Relaxed structures: amorphous Ta56Ni26Nb18

A learned potential made each cell by melting and quenching, and DFT then relaxed it at 0 K.

A cell of the glass, with its volume free (18 Nb, 26 Ni and 56 Ta atoms), relaxed in r2SCAN:
100
Lattice="11.7939 0 0 0 11.7939 0 0 0 11.7939" pbc="T T T"
Ta 7.769 10.69 0.33
Nb 9.447 8.328 0.418
Ta 9.421 1.504 0.456
Ta 6.901 3.466 0.554
Ni 5.188 9.589 0.747
Ni 6.512 1.005 0.916
Ta 11.143 3.638 1.034
Ni 6.018 5.754 1.096
Ta 4.187 2.511 1.385
Ni 4.106 11.748 1.382
Ni 1.522 10.679 1.516
Ta 10.655 11.069 1.506
Ta 3.774 5.313 1.592
Ta 8.859 5.372 1.557
Nb 11.446 6.548 1.566
Ta 7.197 7.789 1.741
Ta 2.18 7.858 1.675
Ta 1.498 1.405 1.945
Ni 8.699 9.722 2.431
Ta 1.465 4.374 2.457
Ni 3.556 9.75 2.497
Ni 8.299 0.377 2.601
Ni 11.66 9.049 2.587
Ta 6.234 10.541 2.839
Ta 4.832 7.626 2.947
Ta 8.243 3.068 3.289
Nb 10.533 1.488 3.376
Nb 5.896 1.612 3.353
Nb 5.949 4.594 3.542
Nb 9.802 7.634 3.618
Nb 10.723 4.547 3.745
Ta 3.457 0.063 3.816
Ta 0.556 11.1 3.895
Ta 3.533 3.144 4.067
Ni 8.265 5.88 4.128
Nb 0.645 6.923 4.067
Ni 7.372 8.637 4.183
Nb 3.281 6.067 4.391
Ni 4.981 9.47 4.643
Ta 9.274 10.457 4.673
Ta 1.147 1.994 4.766
Ta 2.453 9.031 4.761
Ni 1.302 4.624 5.046
Ni 5.768 11.677 5.269
Ta 8.051 0.979 5.421
Ta 6.246 6.793 5.358
Ni 9.914 2.883 5.628
Ta 11.491 9.208 5.938
Ta 5.942 2.794 5.954
Ta 11.021 0.573 6.194
Nb 7.958 4.6 6.215
Nb 10.625 5.95 6.168
Ni 1.679 11.338 6.245
Ta 3.665 1.172 6.271
Ta 8.819 7.969 6.442
Ni 2.753 3.501 6.62
Ni 4.088 10.472 6.636
Ta 4.183 7.811 6.67
Ta 6.598 9.572 6.702
Ta 1.549 6.722 6.765
Ta 0.14 3.654 7.006
Ta 4.693 4.954 7.073
Ni 8.275 2.008 7.567
Ta 9.206 10.735 7.563
Nb 2.117 9.186 7.801
Nb 6.008 0.383 7.879
Ni 9.768 3.735 8.026
Ta 1.389 1.669 8.294
Ta 6.334 6.771 8.351
Ta 9.008 5.949 8.53
Ta 10.97 8.185 8.544
Ta 4.199 2.434 8.73
Ni 11.746 5.648 8.722
Nb 0.231 10.788 8.652
Ta 3.176 11.555 8.83
Ta 6.781 3.818 8.857
Ta 2.267 4.643 8.875
Ni 3.716 6.704 8.87
Ta 10.314 1.307 8.976
Ta 4.867 9.283 9.171
Ta 8.302 8.541 9.255
Ni 7.17 10.639 9.448
Nb 1.742 7.625 9.881
Ta 7.687 1.241 10.103
Ta 11.741 3.407 10.07
Ta 4.689 4.795 10.495
Nb 9.898 10.783 10.461
Nb 9.066 3.737 10.554
Ta 5.267 11.542 10.828
Ni 5.312 2.233 10.88
Ta 7.423 6.095 10.896
Ta 10.483 6.221 10.869
Ni 6.667 8.588 11.004
Nb 0.49 0.514 11.102
Ni 3.038 0.843 11.148
Ta 2.845 9.983 11.301
Ta 2.3 3.092 11.388
Ta 4.415 7.43 11.452
Ta 0.167 9.137 11.541
Ta 1.565 5.616 11.555

A cell of the glass, with its volume free (18 Nb, 26 Ni and 56 Ta atoms), relaxed in r2SCAN:
100
Lattice="11.7934 0 0 0 11.7934 0 0 0 11.7934" pbc="T T T"
Nb 4.669 2.105 0.032
Ni 0.204 10.56 0.395
Ta 0.319 1.555 0.761
Ni 7.023 2.788 0.834
Ta 8.056 4.981 0.779
Ni 8.087 7.573 0.84
Ta 2.64 11.575 0.841
Ta 1.923 8.52 0.873
Ta 10.161 8.947 1.123
Ta 10.984 4.421 1.189
Ta 5.752 11.496 1.194
Ni 2.703 2.434 1.441
Nb 4.052 6.985 1.547
Ta 9.267 1.93 1.625
Ni 0.056 7.061 1.771
Ta 5.357 4.291 1.874
Ta 6.273 8.848 1.864
Ta 2.057 4.814 2.129
Ni 10.96 0.046 2.409
Ni 9.499 6.443 2.461
Ta 8.318 11.031 2.498
Ta 3.694 9.727 2.658
Ni 4.171 0.592 2.868
Ni 8.486 8.578 3.043
Ta 0.802 10.049 2.988
Ni 1.714 0.725 3.099
Ta 6.7 1.644 3.121
Ta 6.929 6.33 3.051
Ta 0.148 2.694 3.31
Ta 8.903 3.915 3.349
Ta 3.536 2.762 3.806
Ta 11.412 5.421 3.757
Ta 1.915 7.332 3.794
Ni 9.575 1.279 4.039
Ni 5.044 7.925 4.014
Ta 4.135 5.541 4.066
Nb 10.746 8.059 4.13
Nb 5.856 10.676 4.15
Ni 10.062 10.419 4.28
Nb 6.338 3.841 4.696
Ta 11.737 0.341 5.036
Ni 5.172 1.289 5.174
Ta 1.79 4.6 5.219
Ni 3.349 9.185 5.151
Ta 2.988 11.588 5.16
Ta 8.845 5.865 5.293
Ta 7.9 8.853 5.368
Ni 1.819 1.961 5.503
Ta 8.078 11.707 5.594
Nb 0.937 9.359 5.739
Nb 6.021 6.163 5.926
Nb 8.639 2.712 5.98
Nb 11.151 3.429 5.966
Nb 0.063 6.446 6.35
Ta 4.073 3.788 6.604
Ta 2.959 6.97 6.607
Nb 5.376 8.523 6.556
Ni 9.935 7.921 6.908
Ta 10.308 10.36 6.915
Nb 5.688 11.012 6.924
Ta 6.338 1.755 7.339
Ni 3.717 0.984 7.392
Ni 10.763 1.207 7.362
Ni 9.598 5.169 7.487
Ta 1.169 11.46 7.585
Ta 6.927 4.302 7.754
Ta 1.608 2.479 7.89
Nb 7.684 7.036 7.988
Nb 3.31 9.885 8.009
Ta 7.955 9.684 8.166
Ta 0.893 8.327 8.306
Ni 9.145 2.849 8.4
Ta 2.078 5.183 8.579
Ta 4.926 5.903 8.719
Ta 8.667 0.364 8.866
Ta 11.307 4.022 8.956
Nb 4.32 2.998 9.199
Ta 10.566 6.884 9.21
Ta 5.61 8.812 9.254
Ta 5.65 11.774 9.653
Ta 11.702 0.871 9.761
Ta 10.378 9.824 9.78
Ta 2.851 0.75 9.908
Ta 7.168 2.48 10.012
Ta 8.609 5.12 9.95
Ta 3.108 7.503 10.061
Ni 8.449 7.859 10.247
Ta 1.648 10.142 10.261
Ta 1.624 3.197 10.751
Ni 6.068 4.42 10.821
Nb 9.983 2.746 10.999
Ni 0.085 8.216 11.067
Nb 0.923 5.858 11.215
Ta 7.542 9.923 11.217
Nb 3.674 5.033 11.288
Ta 6.051 6.928 11.311
Ta 4.376 9.589 11.518
Ni 7.539 0.69 11.627
Ni 10.152 6.541 11.739
Ta 9.833 11.635 11.731

A cell of the glass, with its volume free (18 Nb, 26 Ni and 56 Ta atoms), relaxed in r2SCAN:
100
Lattice="11.7879 0 0 0 11.7879 0 0 0 11.7879" pbc="T T T"
Ta 3.357 7.101 0.053
Ta 11.172 10.083 0.401
Ta 10.824 5.254 0.454
Nb 1.862 4.796 0.797
Ni 3.694 11.758 0.785
Ni 8.788 10.838 0.922
Ta 7.85 1.555 1.013
Ni 9.95 7.869 1.061
Ta 7.542 8.801 1.18
Ta 0.696 7.418 1.262
Ta 4.931 9.4 1.401
Ni 1.196 0.175 1.493
Ta 2.226 9.695 1.46
Ta 5.797 6.697 1.646
Nb 0.176 2.703 1.774
Ta 6.715 3.978 1.998
Nb 4.155 4.436 2.014
Ta 5.328 1.249 2.216
Ta 9.366 3.733 2.233
Nb 10.124 0.572 2.408
Ta 2.714 2.058 2.654
Nb 8.337 6.407 2.805
Ni 0.069 9.614 2.831
Ta 3.46 7.426 3.016
Ta 0.459 4.992 3.142
Ta 7.048 11.06 3.083
Nb 9.17 9.306 3.244
Ni 10.763 7.322 3.321
Ta 3.86 10.987 3.444
Ta 6.242 8.468 3.942
Ta 0.583 0.215 3.974
Nb 7.673 1.892 3.966
Ta 10.534 2.719 4.43
Ni 10.155 5.281 4.392
Ni 1.436 2.783 4.542
Ta 5.831 5.731 4.5
Ta 4.662 2.981 4.589
Ta 1.17 7.301 4.57
Ni 8.025 4.282 4.695
Ta 2.93 5.105 4.656
Ni 5.467 0.705 4.856
Nb 2.097 9.765 5.024
Nb 9.624 0.1 5.125
Ta 10.939 9.34 5.182
Ta 8.608 7.18 5.453
Nb 2.668 0.647 5.691
Ni 0.403 4.557 5.755
Ta 7.844 9.872 5.863
Ni 11.045 6.857 6.009
Ta 3.711 7.662 5.984
Ta 5.04 10.222 5.978
Ta 6.564 3.066 6.549
Ni 7.134 0.432 6.554
Nb 11.768 2.026 6.587
Ni 8.932 2.222 6.586
Ta 9.908 4.575 6.841
Ni 7.329 5.501 6.814
Ta 2.647 3.232 6.886
Ta 0.361 11.1 6.886
Ta 4.656 5.226 7.126
Ta 6.323 7.882 7.239
Nb 1.835 5.876 7.285
Ta 4.675 0.98 7.385
Ta 0.921 8.366 7.686
Nb 9.728 8.897 7.662
Nb 9.322 11.719 7.814
Ta 2.926 10.365 8.14
Ni 0.424 4.005 8.34
Ni 11.025 6.373 8.26
Ni 8.141 3.796 8.39
Ta 6.379 10.463 8.683
Ta 1.61 1.31 8.762
Ta 8.533 6.488 8.865
Ta 3.701 7.444 8.891
Ni 5.79 3.687 8.977
Ni 6.225 5.989 9.046
Ta 6.998 1.417 9.149
Ta 10.242 2.348 9.062
Ni 3.939 2.449 9.235
Ta 11.478 10.621 9.424
Ta 2.922 4.526 9.694
Ni 10.135 4.756 9.863
Ta 4.193 0.181 10.076
Ta 0.946 6.132 10.147
Nb 8.527 9.184 10.178
Ta 10.762 7.809 10.369
Ta 1.614 8.865 10.502
Ta 9.114 0.159 10.554
Ni 0.431 3.481 10.653
Nb 5.967 8.064 10.653
Ta 7.833 3.747 10.822
Ni 3.999 9.631 10.754
Ni 1.888 11.271 10.941
Nb 5.293 5.178 11.139
Ta 11.763 1.024 11.251
Ta 5.365 2.416 11.495
Nb 2.544 2.124 11.612
Ta 6.404 11.221 11.582
Ni 9.996 2.705 11.676
Ta 8.136 6.298 11.745

A cell of the glass, with its volume free (18 Nb, 26 Ni and 56 Ta atoms), relaxed in r2SCAN:
100
Lattice="11.7894 0 0 0 11.7894 0 0 0 11.7894" pbc="T T T"
Ta 7.729 2.188 0.133
Nb 1.769 8.537 0.321
Ta 4.272 10.953 0.326
Ni 1.699 11.219 0.29
Ni 5.52 6.579 0.374
Ta 2.59 2.001 0.792
Ni 10.171 2.322 0.924
Ta 11.042 9.622 0.932
Ni 6.952 11.626 1.054
Ni 9.383 7.586 1.169
Ta 11.667 6.583 1.28
Nb 6.665 4.281 1.399
Nb 9.395 4.799 1.486
Ta 2.142 5.079 1.469
Ni 4.304 3.497 1.573
Ta 0.04 0.49 1.892
Ta 4.063 8.346 1.893
Nb 8.469 9.849 2.014
Ta 5.454 1.341 2.224
Nb 6.955 7.237 2.203
Ni 9.134 0.526 2.351
Ta 0.279 3.201 2.606
Ta 3.154 11.62 2.606
Ta 1.195 9.707 2.822
Ta 4.555 5.582 2.87
Nb 5.727 10.103 2.978
Nb 7.875 2.439 3.24
Ni 9.126 6.287 3.386
Ta 10.728 8.163 3.605
Nb 2.971 2.646 3.682
Ta 2.107 7.167 3.712
Ni 5.42 3.386 3.776
Ta 11.732 5.518 3.951
Nb 10.441 10.846 4.014
Ni 10.682 1.501 4.067
Nb 7.873 8.478 4.338
Ta 7.385 11.601 4.304
Ta 9.654 3.99 4.381
Ta 1.458 0.271 4.648
Ta 7.007 5.355 4.574
Ta 5.119 7.552 4.569
Ta 3.295 9.673 4.746
Ni 2.149 4.675 4.799
Nb 4.532 0.341 5.083
Ta 0.313 2.847 5.526
Ta 0.679 9.295 5.604
Ni 6.14 9.817 5.765
Ta 8.943 1.42 5.89
Ta 4.373 4.916 5.923
Ta 6.051 2.559 5.99
Ni 0.506 6.817 5.997
Nb 9.714 6.809 6.025
Ni 2.942 6.933 6.093
Ta 9.086 9.876 6.245
Ni 8.268 3.917 6.373
Ta 11.45 0.162 6.663
Ta 2.733 2.035 6.698
Ni 10.954 4.738 6.699
Ta 6.867 7.234 6.789
Ni 7.155 0.063 6.876
Nb 4.424 8.747 7.311
Ta 2.294 10.955 7.404
Ta 1.584 4.858 7.494
Ni 10.052 2.701 7.602
Ni 6.385 4.805 7.577
Nb 5.015 0.504 7.958
Nb 11.395 9.367 8.052
Nb 1.945 7.925 8.189
Ni 11.415 6.648 8.33
Ta 6.941 9.774 8.311
Ta 8.927 5.079 8.4
Ta 9.09 7.941 8.446
Ta 0.566 1.996 8.489
Ta 4.514 3.269 8.492
Ta 9.348 11.602 8.482
Ta 7.409 2.322 8.604
Ta 3.999 6.01 8.593
Ni 11.309 4.365 9.187
Ta 6.398 7.302 9.521
Ta 4.528 10.216 9.618
Ta 2.723 0.729 9.847
Ni 2.064 9.858 9.915
Ta 9.968 2.062 10.016
Nb 2.203 3.45 10.046
Ta 11.762 11.225 10.055
Ta 6.542 4.529 10.175
Ta 1.401 6.087 10.339
Ni 11.746 8.337 10.323
Ta 7.068 11.716 10.272
Ta 10.189 6.435 10.701
Ta 3.841 7.74 10.71
Nb 9.121 9.286 10.657
Ni 8.991 4.175 10.786
Ta 5.117 1.933 10.984
Ta 4.108 4.817 11.256
Ni 0.384 1.488 11.358
Ni 7.852 6.465 11.438
Ta 11.717 4.037 11.663
Ta 6.469 9.152 11.747
Ta 9.52 11.731 11.763

A cell of the glass, with its volume free (18 Nb, 26 Ni and 56 Ta atoms), relaxed in r2SCAN:
100
Lattice="11.7981 0 0 0 11.7981 0 0 0 11.7981" pbc="T T T"
Ta 3.467 6.145 0.238
Nb 6.227 5.013 0.315
Ta 9.183 4.896 0.372
Ni 9.849 8.961 0.492
Ta 7.763 10.637 0.495
Ta 3.464 9.227 0.75
Ta 10.085 0.064 1.035
Ta 8.05 7.228 1.024
Ta 0.466 9.929 1.002
Ta 8.179 2.275 1.432
Ta 1.289 4.54 1.436
Nb 0.523 1.341 1.546
Ni 5.611 2.899 1.539
Nb 4.955 11.759 1.677
Ta 3.261 2.104 1.84
Ta 10.953 6.908 1.84
Ta 2.046 7.349 2.249
Nb 6.239 9.425 2.185
Ta 5.135 7.04 2.428
Ta 10.594 3.612 2.566
Ta 3.945 4.642 2.59
Ta 2.085 11.139 2.649
Ta 9.485 9.291 2.836
Ta 7.113 4.723 2.985
Ni 11.257 10.981 3.118
Ta 8.143 0.01 3.204
Ni 9.443 5.616 3.457
Ni 7.661 7.471 3.522
Ni 10.384 1.334 3.557
Ta 6.111 2.06 3.809
Ta 3.797 9.321 3.804
Nb 1.407 2.676 3.89
Ta 0.429 5.539 4.078
Ta 0.635 8.709 4.078
Ni 5.826 11.209 4.081
Ta 3.683 0.639 4.303
Ni 7.557 9.63 4.514
Ta 8.669 2.922 4.632
Ta 2.973 6.519 4.661
Ni 5.344 5.253 4.796
Nb 10.003 7.579 5.029
Ta 0.38 0.372 5.168
Nb 3.714 3.369 5.156
Ni 11.223 2.977 5.296
Nb 5.553 7.752 5.352
Nb 10.018 10.449 5.447
Nb 7.797 5.941 5.534
Ni 2.276 10.691 5.608
Ta 7.554 0.401 5.977
Ni 9.903 1.216 6.072
Nb 10.211 4.984 6.28
Ta 5.105 10.51 6.309
Nb 6.526 3.464 6.356
Ni 0.272 9.283 6.371
Nb 0.68 6.674 6.591
Ta 2.961 8.662 6.643
Ni 5.277 1.367 6.683
Ta 2.729 1.176 6.773
Ta 1.3 3.902 6.849
Ta 7.832 9.26 6.824
Ta 3.473 6.138 7.333
Ni 0.08 1.545 7.478
Ni 6.041 5.699 7.466
Ni 8.296 6.913 7.697
Ta 10.266 8.337 7.923
Ta 3.955 3.576 7.991
Ni 8.211 4.436 8.048
Ta 9.612 11.288 8.04
Ta 0.654 10.956 8.082
Ni 7.329 1.847 8.345
Ta 9.707 2.521 8.286
Ta 5.661 8.305 8.34
Ta 6.691 11.196 8.507
Ta 3.396 10.623 8.661
Ta 0.958 8.014 8.803
Ta 10.617 5.506 9.011
Ta 4.679 1.217 9.193
Ta 2.044 1.947 9.218
Ni 0.014 3.383 9.315
Ni 6.108 3.641 9.397
Ta 1.909 5.208 9.647
Ta 4.845 5.727 9.684
Nb 8.166 9.02 9.841
Ta 7.673 6.083 9.895
Ta 3.352 8.042 9.881
Nb 11.61 0.639 10.328
Ta 10.789 9.848 10.308
Nb 8.675 0.568 10.357
Ni 8.228 3.338 10.395
Ni 1.572 9.979 10.471
Ni 10.09 7.118 10.771
Ta 5.351 10.541 10.783
Ta 3.882 3.369 11.093
Nb 6.267 1.713 11.249
Nb 10.518 2.714 11.423
Ni 1.37 2.819 11.383
Ni 11.592 5.083 11.353
Ta 0.898 7.47 11.449
Ta 5.796 7.835 11.362
Ta 2.748 0.212 11.512

A cell of the glass, with its volume free (18 Nb, 26 Ni and 56 Ta atoms), relaxed in r2SCAN:
100
Lattice="11.8108 0 0 0 11.8108 0 0 0 11.8108" pbc="T T T"
Ta 6.339 6.276 0.087
Ta 10.025 8.891 0.329
Ta 7.5 10.807 0.264
Ta 6.007 1.637 0.48
Nb 1.455 3.625 0.628
Ta 7.646 3.896 0.721
Ta 10.448 3.928 0.945
Nb 4.386 11.223 0.9
Ta 0.078 6.418 1.032
Ta 9.074 1.308 1.115
Ni 7.667 8.248 1.126
Ni 11.097 11.444 1.109
Ta 4.776 4.321 1.405
Ta 2.994 6.618 1.41
Ta 0.624 9.043 1.653
Nb 8.954 6.275 2.071
Nb 1.766 11.496 2.316
Ta 3.624 1.849 2.431
Ta 11.721 1.879 2.36
Ta 3.291 9.013 2.5
Ta 6.174 9.707 2.527
Ta 5.585 7.026 2.606
Nb 9.05 10.321 2.72
Ta 6.802 0.559 2.845
Ni 6.138 2.872 3.106
Ta 1.951 4.312 3.122
Ni 6.879 5.077 3.082
Ta 8.795 3.27 3.319
Ta 11.091 4.984 3.442
Ni 11.296 11.126 3.473
Nb 10.518 8.044 3.732
Ta 1.193 7.188 3.801
Ta 4.128 11.173 3.951
Ni 3.603 6.618 4.093
Ta 4.312 4.215 4.338
Nb 9.546 0.812 4.381
Ni 4.988 8.7 4.513
Ta 7.772 8.365 4.571
Ta 1.15 9.989 4.761
Nb 2.343 1.74 4.873
Ta 8.65 5.826 4.897
Ni 6.109 6.483 5.001
Nb 0.049 2.968 5.084
Ta 6.986 10.926 5.156
Ta 5.033 1.556 5.31
Ni 7.502 1.762 5.452
Ta 6.588 4.04 5.685
Ta 9.963 10.168 5.747
Ta 1.857 5.202 5.787
Ni 11.031 5.767 5.755
Ta 2.781 8.251 5.92
Nb 9.603 3.473 6.092
Nb 11.772 0.39 6.376
Ni 9.479 7.73 6.408
Ta 3.301 10.917 6.619
Ta 4.396 6.269 6.69
Ta 0.106 7.735 6.728
Ta 5.512 8.888 6.833
Ni 1.453 2.523 7.143
Ta 3.822 3.592 7.133
Ta 8.766 0.628 7.288
Ni 7.9 9.517 7.259
Ta 7.397 6.842 7.523
Ni 3.55 1.242 7.586
Ni 0.267 4.635 7.635
Ni 6.023 2.24 7.79
Nb 6.017 11.588 7.779
Ni 5.774 4.766 8.118
Nb 1.069 9.722 8.138
Ta 8.023 3.577 8.2
Ta 9.933 5.833 8.27
Ta 10.799 2.54 8.359
Ni 3.575 8.615 8.387
Ta 2.027 6.52 8.467
Nb 9.974 9.033 8.792
Ni 10.645 11.615 8.751
Ta 1.316 0.577 8.872
Ni 5.937 9.337 9.172
Ni 8.024 10.766 9.298
Ta 5.055 6.831 9.421
Nb 1.98 3.152 9.587
Ta 3.542 10.684 9.629
Ni 7.535 5.576 9.733
Nb 4.505 1.469 9.783
Ta 7.858 1.384 10.083
Ta 11.747 4.748 10.248
Ta 0.077 7.675 10.191
Ta 7.748 8.219 10.263
Ni 9.268 3.594 10.39
Ta 5.817 3.788 10.381
Ni 5.893 11.351 10.408
Ta 0.291 10.488 10.822
Nb 2.988 5.454 10.864
Ta 11.315 1.723 11.04
Ni 9.667 11.368 10.968
Ta 2.455 8.553 11.132
Ta 9.525 6.188 11.164
Nb 2.062 0.757 11.593
Ni 3.671 2.794 11.653
Ta 5.102 8.745 11.737
